Relaxed point defects in Dy15F11H4O15 (Cm)

Each is one defect in a periodic cell, named by the atoms that it adds and removes. Nearby atoms may have rearranged, and its site needn't be the most stable one. Unless it was free, the lattice is the bulk crystal's, which may come from another functional.

Ca in place of one Dy atom (CaDy44F33H12O45, charge -1), relaxed in r2SCAN:
135
Lattice="0 -11.3287 0 -9.8131 -5.6644 0.0005 2.1795 0 -15.6856" pbc="T T T"
Dy -4.356 -15.088 -15.597
Dy -7.614 -13.235 -15.596
Dy -4.383 -11.346 -15.62
Dy -7.625 -9.424 -15.612
Dy -1.082 -9.43 -15.605
Dy -4.352 -7.572 -15.605
Dy -1.106 -5.669 -15.632
Dy -1.076 -1.907 -15.613
Dy 2.162 -0.008 -15.639
H -5.471 -13.245 -14.707
H 1.065 -9.427 -14.655
H -2.183 -3.741 -14.654
H 1.071 -1.919 -14.664
F -2.137 -11.34 -14.608
H -5.488 -9.398 -14.649
H -2.199 -7.583 -14.649
F -5.438 -5.681 -14.613
F 1.113 -5.653 -14.613
F -4.372 -11.286 -13.351
F -7.679 -5.683 -13.361
H -7.676 -13.264 -13.33
H -7.62 -9.382 -13.329
H -1.075 -9.397 -13.317
H -4.326 -7.595 -13.319
F -1.128 -5.671 -13.348
H -4.299 -3.797 -13.329
H -1.042 -1.937 -13.331
Ca -5.451 -13.218 -12.308
Dy -5.463 -9.442 -12.265
Dy 1.097 -9.429 -12.265
Dy -2.187 -7.563 -12.263
Dy 1.105 -5.669 -12.251
Dy -5.446 -5.648 -12.251
Dy -2.194 -3.763 -12.265
Dy 1.083 -1.901 -12.274
Dy -2.181 -11.333 -12.248
O -6.576 -15.17 -11.711
O -3.175 -13.217 -11.712
O -6.6 -11.253 -11.712
O -0.016 -11.333 -11.731
O -3.261 -9.432 -11.719
O -6.536 -7.551 -11.732
O 0 -7.556 -11.72
O -3.285 -5.674 -11.718
O 0.01 -3.775 -11.73
O -2.179 -11.313 -9.985
O -5.439 -9.429 -9.998
O 1.074 -9.44 -9.998
O -2.179 -7.552 -9.999
O -5.442 -5.675 -9.987
O 1.071 -5.672 -9.986
O -2.175 -3.796 -9.997
O 1.092 -1.888 -10.012
O -5.449 -13.213 -9.946
Dy -6.535 -15.089 -9.46
Dy -3.284 -13.218 -9.458
Dy -6.535 -11.339 -9.458
Dy -0.001 -11.327 -9.436
Dy -3.271 -9.437 -9.426
Dy -6.539 -7.552 -9.436
Dy -0.002 -7.555 -9.427
Dy -3.27 -5.666 -9.427
Dy -0.002 -3.779 -9.436
F -7.651 -13.221 -8.386
F -4.354 -11.31 -8.384
F -7.633 -9.436 -8.397
F -1.091 -9.437 -8.38
F -4.356 -7.556 -8.381
F -7.637 -5.669 -8.396
F -1.095 -5.669 -8.378
F -4.349 -3.792 -8.387
F -1.084 -1.892 -8.398
F -6.542 -15.108 -7.025
F -3.271 -13.218 -7.026
F -6.544 -11.33 -7.026
F -0.002 -11.33 -7.029
F -3.267 -9.436 -7.016
F -6.54 -7.554 -7.029
F -0.007 -7.554 -7.016
F -3.27 -5.672 -7.016
F 0 -3.78 -7.029
Dy -7.632 -13.22 -5.961
Dy -4.364 -11.333 -5.961
Dy -7.633 -9.446 -5.961
Dy -1.092 -9.443 -5.951
Dy -4.363 -7.556 -5.951
Dy -7.632 -5.666 -5.961
Dy -1.092 -5.669 -5.951
Dy -4.365 -3.778 -5.962
Dy -1.094 -1.891 -5.962
O -8.724 -15.107 -5.408
O -5.453 -13.219 -5.409
O -8.723 -11.331 -5.408
O -2.181 -11.331 -5.41
O -5.454 -9.443 -5.408
O -8.724 -7.555 -5.414
O -2.182 -7.555 -5.401
O -5.452 -5.667 -5.408
O -2.182 -3.778 -5.41
O -7.633 -13.221 -3.701
O -4.362 -11.332 -3.704
O -7.632 -9.444 -3.703
O -1.092 -9.444 -3.697
O -4.363 -7.557 -3.697
O -7.631 -5.668 -3.706
O -1.089 -5.668 -3.699
O -4.363 -3.78 -3.703
O -1.091 -1.892 -3.706
Dy -8.721 -15.106 -3.118
Dy -5.452 -13.222 -3.119
Dy -8.723 -11.332 -3.116
Dy -2.183 -11.332 -3.119
Dy -5.453 -9.444 -3.119
Dy -8.722 -7.557 -3.124
Dy -2.18 -7.557 -3.114
Dy -5.454 -5.665 -3.118
Dy -2.181 -3.777 -3.121
F -6.546 -15.113 -2.188
F -3.273 -13.218 -2.196
F -6.536 -11.333 -2.197
F 0.007 -11.334 -2.209
F -3.277 -9.447 -2.189
F -6.544 -7.553 -2.189
F -0.001 -7.553 -2.187
F -3.267 -5.669 -2.201
F -0.003 -3.781 -2.197
O -8.737 -15.109 -0.575
O -5.454 -13.228 -0.577
O -8.707 -11.324 -0.58
O -2.162 -11.331 -0.59
O -5.463 -9.441 -0.563
O -8.732 -7.563 -0.585
O -2.19 -7.563 -0.57
O -5.433 -5.667 -0.571
O -2.192 -3.775 -0.583

Ca in place of one Dy atom (CaDy44F33H12O45, charge +1), loosely relaxed in r2SCAN:
135
Lattice="0 -11.3287 0 -9.8131 -5.6644 0.0005 2.1795 0 -15.6856" pbc="T T T"
Dy 2.169 -0.03 -15.657
Dy -4.367 -11.277 -15.638
Dy -7.622 -9.436 -15.595
Dy -1.116 -9.41 -15.622
Dy -4.368 -7.557 -15.614
Dy -1.12 -5.672 -15.621
Dy -4.361 -3.774 -15.599
Dy -1.088 -1.908 -15.57
H -2.185 -3.731 -14.654
H 1.07 -1.944 -14.671
F -2.155 -11.31 -14.595
H -5.488 -9.377 -14.629
H -2.19 -7.579 -14.619
F -5.496 -5.645 -14.603
H -5.842 -13.417 -14.451
H 1.212 -9.123 -14.484
F 1.245 -5.873 -14.474
F -4.383 -11.294 -13.363
F -7.8 -5.695 -13.373
H -7.675 -9.386 -13.305
H -1.041 -9.429 -13.302
H -4.339 -7.538 -13.302
F -1.105 -5.633 -13.335
H -4.247 -3.793 -13.319
H -1.049 -1.923 -13.312
H -6.516 -14.822 -13.214
O -6.634 -15 -12.257
Dy 0.905 -9.518 -12.257
Dy -5.484 -9.439 -12.268
Dy -2.173 -7.553 -12.271
Dy -5.389 -5.708 -12.295
Dy -2.203 -3.747 -12.262
Dy 1.067 -1.89 -12.268
Ca -5.307 -13.083 -12.238
Dy -2.205 -11.32 -12.239
Dy 1.054 -5.563 -12.195
O 0.052 -7.543 -11.771
O -3.15 -13.197 -11.678
O -0.073 -11.355 -11.684
O -6.626 -11.276 -11.731
O -3.278 -9.408 -11.746
O -6.533 -7.535 -11.749
O -3.28 -5.685 -11.718
O -0.017 -3.736 -11.693
O -5.522 -5.536 -10.084
O -5.477 -13.258 -9.958
O -2.198 -11.289 -9.965
O 1.171 -9.452 -10.05
O -5.458 -9.422 -10.015
O -2.155 -7.542 -10.019
O 1.056 -5.645 -9.962
O -2.193 -3.785 -9.988
O 1.094 -1.867 -10.004
Dy -3.278 -13.207 -9.42
Dy -6.55 -11.323 -9.447
Dy -0.011 -11.33 -9.396
Dy -3.28 -9.417 -9.432
Dy -6.556 -7.523 -9.447
Dy 0.01 -7.542 -9.426
Dy -3.273 -5.645 -9.433
Dy -0.018 -3.751 -9.392
Dy -6.536 -15.058 -9.268
F -4.392 -7.488 -8.458
F -7.665 -13.202 -8.374
F -4.386 -11.315 -8.409
F -7.629 -9.412 -8.413
F -1.044 -9.422 -8.418
F -7.634 -5.656 -8.366
F -1.114 -5.666 -8.399
F -4.354 -3.795 -8.36
F -1.093 -1.873 -8.402
F -3.273 -9.406 -7.073
F -6.547 -15.083 -7.029
F -3.275 -13.206 -7.033
F -6.558 -11.319 -7.04
F -0.011 -11.325 -7.03
F -6.539 -7.541 -7.042
F -0.011 -7.537 -7.033
F -3.278 -5.668 -7.029
F -0.009 -3.767 -7.038
Dy -4.372 -11.323 -5.975
Dy -7.636 -9.432 -5.975
Dy -1.094 -9.429 -5.958
Dy -4.371 -7.537 -5.97
Dy -1.101 -5.66 -5.959
Dy -1.103 -1.881 -5.952
Dy -7.649 -13.195 -5.936
Dy -7.647 -5.67 -5.942
Dy -4.352 -3.767 -5.939
O -8.725 -15.099 -5.418
O -5.461 -13.21 -5.412
O -8.731 -11.313 -5.413
O -2.191 -11.314 -5.42
O -5.453 -9.432 -5.428
O -8.734 -7.548 -5.413
O -2.191 -7.548 -5.418
O -5.463 -5.645 -5.411
O -2.185 -3.77 -5.408
O -7.634 -13.209 -3.694
O -4.366 -11.329 -3.722
O -7.633 -9.429 -3.718
O -1.1 -9.439 -3.706
O -4.376 -7.542 -3.724
O -7.639 -5.668 -3.697
O -1.103 -5.654 -3.707
O -4.36 -3.762 -3.697
O -1.111 -1.888 -3.706
Dy -5.456 -9.431 -3.157
Dy -8.723 -15.113 -3.126
Dy -5.457 -13.208 -3.136
Dy -8.722 -11.305 -3.141
Dy -2.194 -11.321 -3.143
Dy -8.732 -7.557 -3.131
Dy -2.204 -7.546 -3.146
Dy -5.458 -5.655 -3.135
Dy -2.185 -3.773 -3.124
F -0.012 -7.536 -2.259
F -6.525 -15.103 -2.181
F -0.021 -11.352 -2.213
F -6.522 -11.311 -2.201
F -3.296 -9.449 -2.193
F -6.544 -7.543 -2.182
F -3.29 -5.654 -2.188
F -0.011 -3.776 -2.179
F -3.287 -13.204 -2.134
O -8.749 -15.118 -0.637
O -8.691 -11.334 -0.594
O -5.468 -9.416 -0.553
O -8.74 -7.573 -0.566
O -2.203 -7.56 -0.61
O -5.523 -13.207 -0.477
O -2.158 -11.282 -0.5
O -5.446 -5.664 -0.524
O -2.173 -3.812 -0.501
Dy -0.002 -7.557 -0.079

Ca in place of one Dy atom (CaDy44F33H12O45, atomic moments summing to 0.5 μB), loosely relaxed in r2SCAN:
135
Lattice="0 -11.3287 0 -9.8131 -5.6644 0.0005 2.1795 0 -15.6856" pbc="T T T"
Dy -4.369 -11.282 -15.639
Dy -7.62 -9.437 -15.605
Dy -1.09 -9.433 -15.611
Dy -4.366 -7.574 -15.606
Dy -1.122 -5.665 -15.631
Dy -4.342 -3.814 -15.615
Dy -1.097 -1.916 -15.584
Dy 2.162 -0.014 -15.643
H -2.182 -7.574 -14.653
H 1.072 -1.91 -14.655
F -2.136 -11.321 -14.603
H -5.488 -9.415 -14.637
H 1.073 -9.313 -14.614
F 1.164 -5.793 -14.553
F -5.435 -5.679 -14.604
H -2.201 -3.768 -14.649
H -6.048 -13.322 -14.282
H -6.992 -13.414 -13.685
F -4.392 -11.352 -13.367
F -7.685 -5.655 -13.362
H -4.327 -3.709 -13.351
H -7.652 -9.395 -13.323
H -1.069 -9.405 -13.314
H -4.315 -7.606 -13.322
F -1.108 -5.648 -13.342
H -1.048 -1.937 -13.318
Dy -5.463 -9.45 -12.265
Dy -2.172 -7.564 -12.278
Dy -2.19 -3.755 -12.254
Dy 1.087 -1.892 -12.261
Ca -5.366 -13.213 -12.169
Dy -2.174 -11.33 -12.238
Dy 1.086 -9.47 -12.233
Dy -5.449 -5.64 -12.241
Dy 1.088 -5.602 -12.213
O 0.069 -7.545 -11.775
O -6.579 -15.145 -11.698
O -3.144 -13.211 -11.671
O -6.605 -11.282 -11.716
O -0.012 -11.335 -11.723
O -3.265 -9.436 -11.736
O -6.534 -7.549 -11.747
O -3.285 -5.665 -11.74
O 0.002 -3.751 -11.71
O -2.169 -11.3 -9.975
O -5.44 -9.436 -10.012
O 1.069 -9.444 -9.989
O -2.153 -7.548 -10.034
O -5.441 -5.674 -9.993
O 1.066 -5.65 -9.97
O -2.171 -3.8 -9.987
O 1.098 -1.88 -10.004
O -5.428 -13.208 -9.89
Dy -6.533 -15.092 -9.437
Dy -3.257 -13.213 -9.413
Dy -6.535 -11.333 -9.436
Dy 0 -11.324 -9.412
Dy -3.263 -9.432 -9.432
Dy -6.536 -7.552 -9.438
Dy 0.01 -7.55 -9.427
Dy -3.263 -5.666 -9.433
Dy -0.004 -3.764 -9.405
F -7.656 -13.218 -8.397
F -4.345 -11.291 -8.381
F -7.625 -9.43 -8.393
F -1.092 -9.422 -8.381
F -4.345 -7.557 -8.403
F -7.628 -5.664 -8.394
F -1.098 -5.675 -8.379
F -4.343 -3.805 -8.385
F -1.081 -1.887 -8.385
F -6.544 -15.101 -7.03
F -3.269 -13.216 -7.025
F -6.546 -11.332 -7.035
F -0.002 -11.328 -7.032
F -3.267 -9.43 -7.022
F -6.537 -7.551 -7.039
F -0.001 -7.551 -7.026
F -3.27 -5.675 -7.025
F -0.001 -3.776 -7.031
Dy -7.636 -13.217 -5.975
Dy -4.36 -11.33 -5.972
Dy -7.635 -9.442 -5.97
Dy -1.097 -9.444 -5.961
Dy -4.365 -7.553 -5.973
Dy -7.633 -5.668 -5.971
Dy -1.094 -5.667 -5.964
Dy -4.364 -3.779 -5.974
Dy -1.096 -1.888 -5.951
O -8.726 -15.109 -5.419
O -5.454 -13.216 -5.42
O -8.724 -11.325 -5.419
O -2.181 -11.332 -5.413
O -5.457 -9.443 -5.42
O -8.728 -7.554 -5.414
O -2.185 -7.553 -5.419
O -5.455 -5.664 -5.422
O -2.182 -3.775 -5.413
O -7.632 -13.219 -3.72
O -4.361 -11.336 -3.717
O -1.102 -9.451 -3.706
O -7.634 -9.442 -3.711
O -4.372 -7.554 -3.72
O -7.632 -5.672 -3.715
O -1.097 -5.663 -3.71
O -4.365 -3.776 -3.72
O -1.101 -1.89 -3.692
Dy -8.718 -15.113 -3.155
Dy -5.459 -13.221 -3.159
Dy -2.204 -7.555 -3.152
Dy -8.72 -11.324 -3.144
Dy -2.19 -11.33 -3.122
Dy -5.454 -9.441 -3.148
Dy -8.724 -7.559 -3.13
Dy -5.456 -5.665 -3.146
Dy -2.187 -3.779 -3.137
F -0.01 -7.558 -2.264
F -6.538 -15.107 -2.196
F -3.309 -13.23 -2.154
F -6.523 -11.332 -2.205
F 0.012 -11.33 -2.203
F -3.296 -9.455 -2.192
F -6.544 -7.554 -2.187
F -3.282 -5.651 -2.204
F -0.008 -3.787 -2.186
O -8.731 -15.093 -0.569
O -8.7 -11.354 -0.583
O -2.163 -11.326 -0.561
O -5.466 -9.434 -0.552
O -8.739 -7.569 -0.565
O -2.23 -7.556 -0.633
O -5.445 -5.671 -0.568
O -5.528 -13.221 -0.467
O -2.176 -3.796 -0.519
Dy -0.074 -7.577 -0.068
